Relaxed point defects in HfTa3Si2 (Fmm2)

Each is one defect in a periodic cell, named by the atoms that it adds and removes. Nearby atoms may have rearranged, and its site needn't be the most stable one. Unless it was free, the lattice is the bulk crystal's, which may come from another functional.

One Hf vacancy (Hf7Si16Ta24), relaxed in r2SCAN:
47
Lattice="5.0893 0 -8.7693 -5.0893 0 -8.7693 -5.0893 8.8899 0" pbc="T T T"
Hf -2.545 4.445 -16.092
Si -1.238 2.144 -15.351
Si -3.852 6.746 -15.351
Ta 0 1.426 -13.118
Ta -2.532 3.025 -13.133
Ta -2.557 5.865 -13.133
Ta -5.089 7.464 -13.118
Hf -2.578 0 -11.746
Hf 2.578 0 -11.746
Hf -5.089 4.44 -11.74
Hf 0 4.45 -11.74
Si -3.824 2.216 -10.909
Si -1.276 2.218 -10.925
Si 1.276 2.218 -10.925
Si -6.366 6.672 -10.925
Si -3.813 6.672 -10.925
Si -1.266 6.674 -10.909
Ta 0 0 -10.186
Ta -2.545 4.445 -10.185
Ta -5.089 3.074 -8.757
Ta 0 5.816 -8.757
Ta -2.535 1.415 -8.734
Ta 2.535 1.415 -8.734
Ta 0 3.011 -8.734
Ta -5.089 5.879 -8.734
Ta -7.624 7.475 -8.734
Ta -2.554 7.475 -8.734
Hf 0 0 -7.317
Hf -2.545 4.445 -7.322
Si -3.852 2.144 -6.582
Si -1.238 6.746 -6.582
Si -1.27 2.232 -6.526
Si 1.27 2.232 -6.526
Si -6.359 6.658 -6.526
Si -3.82 6.658 -6.526
Ta -2.586 0 -5.847
Ta 2.586 0 -5.847
Ta -5.089 4.39 -5.812
Ta 0 4.5 -5.812
Ta -2.557 3.025 -4.364
Ta -2.532 5.865 -4.364
Ta 0 1.428 -4.347
Ta -5.089 7.462 -4.347
Si -1.266 2.216 -2.139
Si -3.824 6.674 -2.139
Ta -2.545 4.445 -1.416
Ta 0 0 -1.241

One Ta vacancy (Hf8Si16Ta23), relaxed in r2SCAN:
47
Lattice="5.0893 0 -8.7693 -5.0893 0 -8.7693 -5.0893 8.8899 0" pbc="T T T"
Hf 0 0 -16.11
Hf -2.545 4.445 -16.113
Si -1.273 2.228 -15.286
Si -3.817 6.662 -15.286
Ta 0 1.431 -13.135
Ta -2.545 3.026 -13.099
Ta -2.544 5.864 -13.099
Ta -5.089 7.458 -13.135
Hf -2.501 0 -11.686
Hf 2.501 0 -11.686
Hf 0 4.407 -11.726
Hf -5.089 4.483 -11.726
Si -3.816 2.231 -10.923
Si -1.248 2.18 -10.864
Si 1.248 2.18 -10.864
Si -6.338 6.71 -10.864
Si -3.841 6.71 -10.864
Si -1.273 6.659 -10.923
Ta -2.545 4.445 -10.214
Ta -2.585 1.43 -8.719
Ta 2.585 1.43 -8.719
Ta -5.089 3.013 -8.734
Ta 0 3.09 -8.705
Ta -5.089 5.8 -8.705
Ta 0 5.877 -8.734
Ta -7.675 7.46 -8.719
Ta -2.504 7.46 -8.719
Hf 0 0 -7.583
Hf -2.545 4.445 -7.343
Si -3.817 2.228 -6.517
Si -1.266 2.202 -6.544
Si 1.266 2.202 -6.544
Si -6.356 6.688 -6.544
Si -3.823 6.688 -6.544
Si -1.273 6.662 -6.517
Ta -2.521 0 -5.797
Ta 2.521 0 -5.797
Ta 0 4.424 -5.793
Ta -5.089 4.466 -5.793
Ta 0 1.419 -4.346
Ta -2.544 3.026 -4.329
Ta -2.545 5.864 -4.329
Ta -5.089 7.471 -4.346
Si -1.273 2.231 -2.153
Si -3.816 6.659 -2.153
Ta 0 0 -1.447
Ta -2.545 4.445 -1.444

One Si vacancy (Hf8Si15Ta24), relaxed in r2SCAN:
47
Lattice="5.0893 0 -8.7693 -5.0893 0 -8.7693 -5.0893 8.8899 0" pbc="T T T"
Hf 0.048 0.09 -16.092
Hf -2.561 4.455 -16.108
Si -1.249 2.239 -15.292
Si -3.819 6.699 -15.299
Ta 0.011 1.453 -13.131
Ta -2.566 3.02 -13.11
Ta -2.551 5.868 -13.113
Ta -5.098 7.482 -13.117
Hf -2.542 0.002 -11.738
Hf 2.547 0.001 -11.745
Hf -5.092 4.443 -11.738
Hf -0.002 4.444 -11.745
Si -3.817 2.222 -10.897
Si -1.272 2.222 -10.914
Si 1.272 2.222 -10.916
Si -6.362 6.667 -10.918
Si -3.818 6.668 -10.919
Si -1.272 6.667 -10.916
Ta -2.544 4.45 -10.167
Ta -5.089 8.887 -10.178
Ta -2.537 1.421 -8.714
Ta 2.541 1.428 -8.723
Ta -5.097 3.024 -8.714
Ta 0.004 3.017 -8.723
Ta -5.093 5.865 -8.734
Ta 0.004 5.866 -8.736
Ta -7.631 7.47 -8.734
Ta -2.549 7.469 -8.736
Hf -2.593 4.355 -7.323
Hf -5.073 8.88 -7.339
Si -1.272 6.667 -6.554
Si -1.296 2.206 -6.523
Si 1.272 2.222 -6.53
Si -3.815 6.636 -6.53
Si -6.362 6.667 -6.52
Ta 2.546 0 -5.809
Ta -2.562 0.06 -5.813
Ta -5.072 4.385 -5.813
Ta -0.002 4.445 -5.809
Ta -2.555 2.992 -4.361
Ta 0.021 1.425 -4.341
Ta -2.536 5.853 -4.347
Ta -5.083 7.467 -4.343
Si -1.273 2.223 -2.144
Si -3.815 6.666 -2.15
Ta -2.545 4.448 -1.408
Ta -5.09 8.885 -1.398
